Relaxed structures from a DFT study of a Si dangling bond (backed by three O) near the interface of SiO2 on Si(001) (model 2)

They can include metastable forms and reference structures, such as a clean host or a free molecule. Learned potentials proposed many of the starting structures, and made any amorphous part.

A reaction's end (ClH6O84Si167, net moment 1 μB), relaxed in r2SCAN:
258
Lattice="12.1738 0 0 0 12.1738 0 0.0833 -0.0539 29.9199" pbc="T T T"
H 12.13 8.191 0.069
Si 9.063 6.949 0.2
Si 7.016 10.75 0.569
Si 4.108 5.249 0.667
O 7.85 7.934 0.664
Si 0.937 0.423 0.828
O 8.608 5.574 0.925
O 3.869 6.804 1.049
H 3.528 1.238 1.13
Si 10.065 3.013 1.135
Si 11.16 7.759 1.089
O 2.043 11.429 1.141
Si 4.913 1.769 1.225
Si 0.026 4.096 1.239
Si 10.907 11.657 1.266
Si 7.318 8.839 1.946
O 2.989 9.106 1.878
Si 6.145 0.065 2.226
Si 8.732 4.604 2.241
Si 1.137 2.338 2.315
Si 4.738 3.767 2.374
Si 3.542 7.655 2.405
Si 9.923 1.15 2.509
Si 12.055 6.076 2.464
Si 10.991 9.661 2.461
Si 2.513 10.569 2.45
Si 6.737 4.281 3.536
Si 5.586 8.002 3.502
Si 7.927 0.667 3.646
Si 9.033 9.192 3.619
Si 4.349 11.503 3.615
Si 2.961 3.012 3.685
Si 1.798 6.683 3.697
Si 10.274 5.47 3.823
Si 0.635 10.226 3.822
Si 11.652 1.816 3.891
Si 6.127 6.132 4.893
Si 3.678 1.169 4.976
Si 7.308 2.487 4.991
Si 2.391 4.847 5.047
Si 9.639 7.358 5.044
Si 4.939 9.718 5.009
Si 8.49 10.995 5.016
Si 0.052 12.105 5.131
Si 10.97 3.665 5.158
Si 1.223 8.435 5.161
Si 5.487 1.835 6.346
Si 4.29 5.486 6.303
Si 1.896 0.567 6.415
Si 9.111 3.041 6.423
Si 7.854 6.71 6.397
Si 11.503 7.894 6.426
Si 3.104 9.1 6.394
Si 6.703 10.362 6.399
Si 10.335 11.542 6.398
Si 0.617 4.279 6.481
Si 6.098 0.016 7.729
Si 4.88 3.665 7.708
Si 3.68 7.279 7.735
Si 9.739 1.198 7.752
Si 1.249 2.404 7.761
Si 8.496 4.881 7.756
Si 12.141 6.096 7.809
Si 7.278 8.535 7.759
Si 10.937 9.732 7.773
Si 2.487 10.923 7.766
Si 7.923 0.587 9.1
Si 11.583 1.784 9.106
Si 3.066 3.042 9.102
Si 6.685 4.255 9.115
Si 10.315 5.469 9.141
Si 1.833 6.723 9.106
Si 5.465 7.923 9.12
Si 9.108 9.122 9.113
Si 0.622 10.338 9.1
Si 4.297 11.575 9.109
Si 10.939 3.607 10.446
Si 2.441 4.881 10.435
Si 3.67 1.207 10.475
Si 7.29 2.394 10.45
Si 6.096 6.106 10.463
Si 9.724 7.321 10.478
Si 1.225 8.541 10.489
Si 4.874 9.761 10.478
Si 8.527 10.947 10.476
Si 12.194 12.138 10.493
Si 1.86 0.568 11.85
Si 5.487 1.795 11.848
Si 9.116 2.967 11.799
Si 0.597 4.266 11.759
Si 4.269 5.487 11.796
Si 7.907 6.734 11.837
Si 11.545 7.945 11.834
Si 3.044 9.19 11.844
Si 6.699 10.371 11.83
Si 10.364 11.504 11.851
Si 1.249 2.454 13.092
Si 4.909 3.663 13.15
Si 8.496 4.83 13.078
Si 12.123 6.08 13.11
Si 3.676 7.337 13.118
Si 9.712 1.137 13.186
Si 7.348 8.601 13.206
Si 6.036 12.133 13.246
Si 10.979 9.723 13.303
Si 2.43 10.945 13.323
Si 11.61 1.799 14.401
Si 10.271 5.438 14.44
Si 1.792 6.752 14.368
Si 3.074 3.053 14.45
Si 6.739 4.269 14.514
Si 5.505 7.95 14.48
Si 7.874 0.523 14.58
Si 9.138 9.164 14.686
Si 0.602 10.342 14.741
Si 4.263 11.505 14.72
Si 10.983 3.601 15.722
Si 2.551 4.988 15.657
Si 7.406 2.448 15.841
Si 6.345 6.204 15.799
Si 3.65 1.301 15.902
Si 9.398 7.113 15.859
Si 12.171 0.152 15.962
Si 1.141 8.353 15.976
Si 4.833 9.557 16.072
Si 8.49 10.983 16.131
O 7.861 6.656 16.417
Si 0.622 4.467 16.898
Si 4.215 6.038 17.015
Si 5.535 2.001 17.139
Si 11.472 7.265 17.134
Si 10.128 0.29 17.179
Si 9.376 2.633 17.151
Si 1.805 0.906 17.312
Si 3.196 8.223 17.286
Si 6.724 9.922 17.476
O 12.13 5.828 17.555
O 5.303 3.339 18.037
O 5.904 0.823 18.18
H 2.201 11.948 18.192
Si 1.451 2.991 18.47
O 9.207 3.458 18.593
O 11.309 7.974 18.579
Si 4.254 4.397 18.673
O 2.996 8.531 18.895
Si 5.994 11.574 18.915
O 2.876 3.6 19.009
O 10.009 10.168 19.089
Si 10.604 11.657 19.294
Si 7.232 8.412 19.35
O 6.25 7.109 19.503
O 8.798 7.923 19.468
Si 10.243 8.654 19.559
O 0.439 2.938 19.736
O 4.585 11.324 19.675
O 12.153 11.68 19.812
O 7.199 11.675 20
O 4.867 4.917 20.076
Si 8.923 3.258 20.182
O 7.908 2.002 20.31
O 9.739 0.141 20.501
Si 2.928 8.322 20.505
H 6.945 9.242 20.543
Si 5.364 6.342 20.648
O 2.379 0.024 20.846
Si 8.191 0.49 20.761
H 4.871 2.006 20.787
O 10.3 2.909 20.946
O 1.424 7.921 20.945
O 8.219 4.497 20.954
O 4.05 7.241 20.984
O 10.962 8.706 20.995
Si 3.694 11.248 21.018
Si 11.892 2.765 21.163
O 3.244 9.719 21.235
Si 0.789 12.11 21.167
O 0.182 1.325 21.727
Si 12.181 7.934 21.735
O 11.687 6.399 21.807
O 6.28 5.96 21.937
O 0.138 3.874 22.244
Si 7.331 4.768 22.304
O 0.625 10.997 22.301
O 4.596 11.66 22.286
Cl 7.875 0.235 22.717
O 6.624 3.378 22.774
Si 11.997 5.292 22.93
O 0.106 8.651 23.194
O 8.243 5.232 23.565
Si 12.208 10.229 23.579
O 1.124 5.797 23.722
Si 4.625 -0.008 23.818
O 4.975 1.56 23.779
O 10.7 10.773 23.828
O 10.803 5.27 23.999
Si 6.1 2.648 24.132
O 3.159 11.902 24.45
Si 9.411 4.777 24.601
O 9.522 3.162 24.71
O 5.724 11.416 24.725
O 0.965 10.507 24.882
O 8.222 10.562 24.912
O 7.27 1.934 25.01
O 5.41 3.773 25.043
O 5.563 6.373 24.971
O 6.272 8.886 24.984
O 3.184 5.258 25.051
Si 9.726 11.098 25.084
Si 1.598 5.415 25.204
O 9.612 0.535 25.303
Si 6.718 10.371 25.429
Si 8.819 1.939 25.498
Si 4.695 5.119 25.508
Si 2.385 10.976 25.517
O 0.93 3.981 25.614
Si 6.019 7.602 25.91
O 3.295 9.699 25.923
O 9.19 5.451 26.061
O 1.212 6.625 26.215
O 10.37 10.2 26.259
O 2.893 2.473 26.521
O 7.368 7.239 26.722
O 0.436 1.553 26.834
Si 1.357 2.912 26.764
O 2.145 11.763 26.906
O 4.85 7.907 26.985
O 8.852 2.293 27.07
O 4.71 5.157 27.126
O 6.65 10.49 27.059
H 3.601 2.626 27.156
Si 8.268 6.015 27.266
Si 3.714 8.991 27.328
O 12.01 8.504 27.55
Si 1.071 7.422 27.618
Si 11.14 9.883 27.623
Si 0.903 0.24 27.7
O 7.292 4.804 27.748
O 12.024 11.21 27.93
O 2.413 8.271 27.959
O 5.42 2.907 28.072
Si 5.759 4.5 28.147
O 1.145 3.689 28.15
O 5.493 0.285 28.294
O 4.38 10.053 28.37
Si 5.802 10.855 28.414
O 9.27 0.16 28.51
O 9.142 6.582 28.514
Si 8.889 1.735 28.565
O 0.904 6.265 28.758
O 9.991 9.793 28.789
Si 5.86 1.676 29.046
O 1.285 0.777 29.185
O 7.453 1.837 29.295
Si 1.307 4.774 29.312
O 9.888 2.641 29.451
O 5.491 5.113 29.611
Si 9.377 11.105 29.602
O 2.878 4.715 29.764

A reaction's end (ClH6O84Si167, net moment 1 μB), relaxed in r2SCAN:
258
Lattice="12.1738 0 0 0 12.1738 0 0.0833 -0.0539 29.9199" pbc="T T T"
H 12.1 8.158 0.049
Si 9.056 6.938 0.216
Si 4.068 5.219 0.646
O 7.846 7.941 0.64
Si 6.991 10.745 0.577
Si 0.912 0.417 0.824
O 8.57 5.56 0.911
O 3.776 6.768 1.014
H 3.502 1.239 1.094
Si 11.15 7.741 1.097
O 2.021 11.418 1.103
Si 4.886 1.768 1.226
Si 10.054 3.011 1.151
Si 0.015 4.087 1.252
Si 10.888 11.646 1.259
O 2.968 9.096 1.838
Si 7.303 8.824 1.943
Si 6.124 0.065 2.228
Si 8.713 4.6 2.241
Si 1.128 2.323 2.314
Si 4.713 3.765 2.368
Si 3.509 7.641 2.378
Si 2.494 10.558 2.421
Si 9.905 1.141 2.505
Si 12.047 6.067 2.472
Si 10.976 9.651 2.454
Si 6.72 4.272 3.526
Si 5.561 7.985 3.471
Si 7.911 0.658 3.645
Si 9.015 9.182 3.61
Si 4.323 11.493 3.601
Si 2.949 2.998 3.688
Si 1.789 6.678 3.701
Si 10.255 5.464 3.817
Si 0.626 10.22 3.809
Si 11.637 1.804 3.888
Si 6.107 6.126 4.874
Si 3.666 1.156 4.971
Si 7.292 2.481 4.981
Si 2.38 4.838 5.044
Si 9.633 7.352 5.038
Si 4.922 9.702 4.984
Si 8.478 10.985 5.008
Si 0.043 12.093 5.127
Si 10.952 3.659 5.15
Si 1.208 8.433 5.157
Si 5.476 1.825 6.341
Si 4.279 5.479 6.295
Si 1.885 0.558 6.411
Si 9.096 3.032 6.415
Si 7.841 6.699 6.38
Si 11.492 7.886 6.426
Si 3.094 9.094 6.383
Si 6.687 10.349 6.381
Si 10.324 11.531 6.393
Si 0.602 4.269 6.474
Si 6.09 0.003 7.719
Si 9.728 1.191 7.743
Si 4.869 3.658 7.701
Si 8.487 4.874 7.744
Si 3.67 7.27 7.726
Si 7.268 8.526 7.744
Si 1.238 2.395 7.754
Si 12.135 6.089 7.803
Si 10.93 9.725 7.768
Si 2.477 10.915 7.759
Si 7.914 0.574 9.09
Si 11.572 1.776 9.098
Si 3.058 3.034 9.095
Si 6.676 4.247 9.106
Si 10.306 5.46 9.13
Si 1.828 6.716 9.1
Si 5.457 7.915 9.108
Si 9.097 9.114 9.102
Si 0.614 10.332 9.094
Si 4.289 11.566 9.1
Si 7.283 2.385 10.438
Si 10.932 3.602 10.438
Si 2.438 4.875 10.428
Si 3.663 1.2 10.464
Si 6.088 6.099 10.451
Si 9.718 7.313 10.468
Si 1.22 8.536 10.482
Si 4.87 9.753 10.466
Si 8.521 10.939 10.467
Si 12.187 12.131 10.487
Si 1.855 0.559 11.84
Si 5.48 1.789 11.837
Si 9.109 2.96 11.788
Si 0.593 4.26 11.751
Si 4.264 5.479 11.789
Si 7.902 6.727 11.826
Si 11.54 7.94 11.825
Si 3.042 9.181 11.833
Si 6.694 10.363 11.821
Si 10.356 11.497 11.843
Si 1.252 2.448 13.079
Si 4.906 3.659 13.144
Si 8.494 4.824 13.066
Si 12.119 6.076 13.101
Si 3.675 7.33 13.111
Si 9.706 1.131 13.175
Si 7.345 8.594 13.196
Si 6.031 12.126 13.235
Si 10.976 9.715 13.293
Si 2.429 10.938 13.31
Si 11.609 1.796 14.383
Si 3.073 3.046 14.447
Si 10.266 5.436 14.43
Si 1.792 6.744 14.361
Si 6.736 4.268 14.506
Si 5.506 7.941 14.473
Si 7.866 0.52 14.571
Si 9.139 9.15 14.674
Si 0.604 10.332 14.727
Si 4.259 11.499 14.712
Si 10.981 3.597 15.707
Si 2.545 4.979 15.654
Si 7.4 2.446 15.83
Si 6.345 6.2 15.794
Si 12.176 0.145 15.939
Si 3.655 1.294 15.898
Si 9.396 7.104 15.855
Si 1.143 8.348 15.969
Si 4.834 9.552 16.061
Si 8.488 10.974 16.11
O 7.859 6.653 16.424
Si 0.611 4.468 16.89
Si 4.214 6.03 17.005
Si 10.126 0.283 17.143
Si 5.537 1.999 17.137
Si 9.376 2.624 17.126
Si 11.472 7.262 17.121
Si 1.804 0.903 17.298
Si 3.202 8.218 17.271
Si 6.726 9.918 17.467
O 12.125 5.826 17.562
O 5.294 3.322 18.058
O 5.932 0.828 18.186
H 2.194 11.954 18.192
Si 1.449 2.988 18.453
O 9.218 3.449 18.58
O 11.312 7.98 18.571
Si 4.244 4.394 18.665
O 3.013 8.54 18.889
Si 6 11.573 18.905
O 2.865 3.601 19.015
O 9.993 10.165 19.107
Si 7.232 8.408 19.334
Si 10.598 11.656 19.251
O 6.257 7.097 19.503
O 8.797 7.911 19.47
Si 10.239 8.645 19.546
O 0.444 2.92 19.737
O 4.58 11.34 19.661
O 12.145 11.674 19.79
O 7.172 11.68 20.039
O 4.852 4.913 20.079
Si 8.928 3.262 20.159
O 7.897 2.019 20.311
O 9.74 0.162 20.459
Si 2.945 8.33 20.49
H 6.944 9.229 20.535
Si 5.361 6.337 20.636
Si 8.197 0.504 20.73
O 2.369 0.028 20.842
O 8.232 4.508 20.938
O 1.439 7.928 20.938
O 10.294 2.915 20.951
O 4.061 7.251 20.991
O 10.959 8.684 20.991
Si 3.689 11.256 20.995
Si 11.886 2.752 21.149
Si 0.776 12.108 21.135
O 3.251 9.727 21.237
O 0.157 1.306 21.728
Si 12.191 7.918 21.703
O 11.717 6.377 21.789
O 6.275 5.946 21.936
O 0.133 3.842 22.258
Si 7.344 4.773 22.278
O 0.609 10.986 22.27
O 4.584 11.701 22.266
Cl 7.95 0.269 22.718
O 6.67 3.365 22.772
Si 12.025 5.277 22.914
O 0.107 8.627 23.18
O 8.257 5.242 23.549
Si 12.23 10.202 23.54
O 1.158 5.766 23.706
Si 4.6 0.008 23.798
O 4.975 1.575 23.798
O 10.701 10.755 23.812
O 10.831 5.287 23.995
Si 6.11 2.655 24.114
O 3.132 11.924 24.431
Si 9.428 4.828 24.585
O 9.54 3.189 24.713
O 5.68 11.41 24.712
O 5.567 6.417 24.936
O 0.947 10.52 24.86
O 7.285 1.892 25.004
O 5.49 3.801 25.045
O 3.216 5.198 25.039
O 6.418 8.914 24.978
O 8.201 10.83 24.999
Si 9.765 10.998 25.083
Si 1.629 5.379 25.187
O 9.852 0.599 25.352
Si 8.782 2.049 25.525
Si 4.736 5.143 25.492
Si 6.695 10.427 25.46
Si 2.375 10.983 25.497
H 10.748 0.895 25.639
O 0.945 3.942 25.585
Si 6.062 7.629 25.886
O 3.285 9.709 25.894
O 9.198 5.451 26.058
O 1.238 6.583 26.199
O 10.361 10.097 26.241
O 2.831 2.389 26.615
O 7.381 7.221 26.717
O 0.358 1.51 26.769
Si 1.304 2.888 26.77
O 4.882 7.964 26.933
O 2.123 11.76 26.887
O 8.887 2.271 27.085
O 4.752 5.195 27.104
O 6.616 10.511 27.074
H 3.545 2.642 27.212
Si 8.278 6.006 27.283
Si 3.715 9.003 27.304
O 12.027 8.467 27.534
Si 1.093 7.38 27.608
Si 11.14 9.824 27.638
Si 0.879 0.218 27.687
O 7.306 4.785 27.747
O 11.984 11.193 27.848
O 2.431 8.245 27.918
O 5.405 2.92 28.054
O 1.023 3.663 28.136
Si 5.763 4.509 28.151
O 5.455 0.3 28.278
O 4.345 10.068 28.356
Si 5.768 10.873 28.444
O 9.248 0.134 28.484
O 9.156 6.574 28.516
Si 8.878 1.708 28.605
O 0.917 6.235 28.742
O 9.976 9.773 28.771
Si 5.82 1.686 29.047
O 1.231 0.77 29.157
O 7.424 1.837 29.263
Si 1.284 4.735 29.313
O 9.885 2.615 29.455
O 5.474 5.124 29.602
Si 9.355 11.083 29.609
O 2.879 4.649 29.68

A reaction's end (ClH6O84Si167, net moment 1 μB), relaxed in r2SCAN under constraints:
258
Lattice="12.1738 0 0 0 12.1738 0 0.0833 -0.0539 29.9199" pbc="T T T"
H 12.122 8.178 0.069
Si 9.063 6.942 0.215
Si 7.017 10.743 0.603
Si 4.111 5.238 0.672
O 7.851 7.931 0.67
Si 0.95 0.423 0.85
O 8.599 5.561 0.919
O 3.87 6.795 1.044
H 3.534 1.237 1.122
Si 10.066 3.002 1.128
Si 11.161 7.748 1.1
O 2.051 11.422 1.143
Si 4.918 1.767 1.238
Si 0.026 4.081 1.249
Si 10.918 11.653 1.28
O 2.997 9.1 1.872
Si 7.321 8.826 1.966
Si 6.146 0.065 2.247
Si 8.735 4.594 2.24
Si 1.144 2.333 2.331
Si 4.742 3.765 2.382
Si 3.547 7.648 2.404
Si 9.925 1.148 2.511
Si 12.061 6.066 2.469
Si 10.997 9.653 2.469
Si 2.52 10.559 2.455
Si 6.744 4.276 3.54
Si 5.587 7.995 3.508
Si 9.039 9.187 3.628
Si 4.349 11.498 3.626
Si 7.933 0.665 3.657
Si 2.969 3.008 3.697
Si 1.805 6.677 3.7
Si 10.275 5.463 3.822
Si 0.643 10.219 3.827
Si 11.652 1.812 3.899
Si 6.131 6.127 4.896
Si 3.682 1.165 4.985
Si 7.311 2.486 4.996
Si 9.648 7.351 5.047
Si 4.943 9.712 5.014
Si 8.496 10.992 5.022
Si 2.397 4.845 5.054
Si 0.056 12.099 5.136
Si 10.971 3.663 5.163
Si 1.23 8.429 5.166
Si 4.295 5.485 6.307
Si 1.898 0.564 6.421
Si 5.492 1.833 6.352
Si 9.114 3.039 6.428
Si 7.861 6.705 6.397
Si 11.509 7.889 6.431
Si 3.109 9.097 6.397
Si 6.708 10.36 6.402
Si 10.339 11.538 6.405
Si 0.62 4.276 6.484
Si 6.104 0.013 7.733
Si 4.883 3.665 7.713
Si 3.686 7.277 7.738
Si 9.742 1.197 7.756
Si 1.251 2.401 7.763
Si 8.502 4.879 7.759
Si 12.148 6.094 7.812
Si 7.286 8.533 7.759
Si 10.943 9.728 7.774
Si 2.49 10.921 7.769
Si 7.927 0.586 9.105
Si 11.584 1.786 9.109
Si 3.07 3.04 9.103
Si 6.69 4.255 9.119
Si 10.319 5.469 9.142
Si 1.841 6.723 9.108
Si 5.472 7.924 9.12
Si 9.113 9.122 9.114
Si 0.624 10.338 9.101
Si 4.301 11.574 9.11
Si 10.94 3.611 10.448
Si 2.449 4.879 10.434
Si 3.674 1.207 10.473
Si 7.293 2.394 10.451
Si 6.101 6.108 10.462
Si 9.729 7.321 10.48
Si 1.229 8.543 10.488
Si 4.882 9.761 10.475
Si 8.531 10.948 10.477
Si 12.195 12.138 10.493
Si 1.862 0.568 11.844
Si 5.489 1.798 11.847
Si 9.118 2.971 11.798
Si 0.599 4.273 11.755
Si 4.274 5.485 11.793
Si 7.913 6.735 11.837
Si 11.549 7.951 11.835
Si 3.051 9.189 11.834
Si 6.704 10.373 11.831
Si 10.365 11.509 11.85
Si 1.256 2.46 13.077
Si 8.502 4.832 13.078
Si 12.123 6.086 13.109
Si 3.679 7.333 13.108
Si 9.713 1.142 13.184
Si 4.916 3.67 13.153
Si 7.352 8.603 13.205
Si 6.042 12.135 13.245
Si 10.982 9.727 13.3
Si 2.434 10.945 13.306
Si 11.616 1.813 14.386
Si 3.071 3.067 14.441
Si 10.271 5.45 14.439
Si 1.798 6.755 14.365
Si 6.742 4.28 14.519
Si 5.507 7.935 14.467
Si 7.879 0.536 14.584
Si 9.148 9.155 14.685
Si 0.614 10.341 14.728
Si 4.259 11.508 14.709
Si 10.984 3.609 15.714
Si 2.543 4.991 15.66
Si 7.405 2.457 15.846
Si 6.346 6.21 15.806
Si 12.195 0.159 15.931
Si 3.642 1.309 15.88
Si 9.4 7.113 15.867
Si 1.148 8.358 15.971
Si 4.818 9.549 16.037
Si 8.491 10.983 16.115
O 7.86 6.667 16.437
Si 0.609 4.489 16.896
Si 4.215 6.04 17.008
Si 10.137 0.298 17.134
Si 5.513 2.019 17.112
Si 9.381 2.65 17.136
Si 11.472 7.281 17.119
Si 1.811 0.929 17.304
Si 3.201 8.224 17.272
Si 6.711 9.894 17.434
O 12.125 5.848 17.571
O 5.282 3.325 18.06
O 5.861 0.824 18.162
H 2.209 11.986 18.205
Si 1.446 3.015 18.46
O 9.241 3.511 18.587
O 11.307 8.018 18.559
Si 4.244 4.407 18.671
Si 5.931 11.549 18.83
O 3.02 8.561 18.888
O 2.86 3.625 19.03
O 10.009 10.197 19.152
Si 10.692 11.655 19.216
Si 7.222 8.428 19.335
O 6.255 7.119 19.522
O 8.791 7.947 19.463
Si 10.242 8.66 19.557
O 0.432 2.938 19.738
O 4.596 11.327 19.711
O 12.203 11.665 19.821
O 7.199 11.698 19.904
O 4.874 4.917 20.078
Si 8.96 3.363 20.167
Si 8.257 0.582 20.334
O 7.893 2.105 20.287
O 9.792 0.239 20.399
Si 2.932 8.328 20.487
H 6.941 9.269 20.526
Si 5.356 6.346 20.646
O 2.404 0.035 20.921
O 1.423 7.928 20.915
O 10.295 2.943 20.967
O 8.233 4.56 20.966
O 4.043 7.244 20.982
O 10.953 8.679 21.001
Si 3.708 11.236 21.053
Si 11.897 2.774 21.163
Si 0.805 12.113 21.19
O 3.238 9.715 21.253
O 0.155 1.319 21.724
Si 12.191 7.918 21.715
O 11.719 6.377 21.791
O 6.261 5.968 21.952
O 0.144 3.858 22.268
Si 7.319 4.788 22.311
O 0.596 11.007 22.322
O 4.639 11.626 22.316
O 6.631 3.367 22.736
Cl 7.764 12.103 22.697
Si 12.005 5.287 22.934
O 0.129 8.629 23.18
H 8.803 0.393 23.338
O 8.215 5.224 23.591
Si 12.213 10.196 23.587
O 1.12 5.788 23.742
Si 4.627 -0.025 23.849
O 4.989 1.542 23.77
O 10.682 10.699 23.848
O 10.785 5.292 23.976
Si 6.102 2.65 24.102
O 3.157 11.881 24.458
Si 9.41 4.793 24.607
O 9.542 3.174 24.711
O 5.733 11.416 24.769
O 7.305 1.916 24.923
O 0.964 10.489 24.89
O 5.437 3.773 25.024
O 5.536 6.375 24.966
O 6.269 8.882 25.008
O 8.226 10.551 24.991
O 9.597 0.536 25.114
O 3.18 5.207 25.053
Si 9.743 11.06 25.121
Si 1.597 5.389 25.22
Si 8.831 1.946 25.475
Si 4.694 5.104 25.507
Si 6.707 10.355 25.491
Si 2.383 10.959 25.535
O 0.914 3.957 25.617
Si 6.005 7.587 25.923
O 3.294 9.687 25.943
O 9.2 5.449 26.072
O 1.227 6.601 26.231
O 10.407 10.25 26.319
O 2.884 2.466 26.52
O 7.358 7.212 26.719
Si 1.345 2.894 26.777
O 0.428 1.529 26.852
O 2.148 11.76 26.913
O 8.871 2.21 27.047
O 4.844 7.895 27.002
O 4.726 5.138 27.12
O 6.641 10.465 27.109
H 3.581 2.586 27.175
Si 8.267 6.002 27.282
Si 3.709 8.977 27.355
O 12.012 8.482 27.549
Si 1.072 7.397 27.637
Si 0.919 0.231 27.734
O 7.301 4.775 27.743
Si 11.167 9.869 27.683
O 2.408 8.257 27.976
O 12.067 11.181 27.991
O 5.423 2.887 28.068
O 1.14 3.679 28.154
Si 5.765 4.479 28.153
O 5.476 0.268 28.307
O 4.368 10.036 28.399
O 9.279 0.12 28.508
O 9.136 6.581 28.52
Si 5.79 10.841 28.468
Si 8.899 1.694 28.569
O 0.899 6.244 28.77
O 10.001 9.769 28.82
Si 5.855 1.66 29.057
O 1.309 0.788 29.203
O 7.456 1.811 29.269
Si 1.309 4.754 29.33
O 9.892 2.617 29.435
O 5.495 5.102 29.607
Si 9.379 11.085 29.635
O 2.888 4.703 29.752
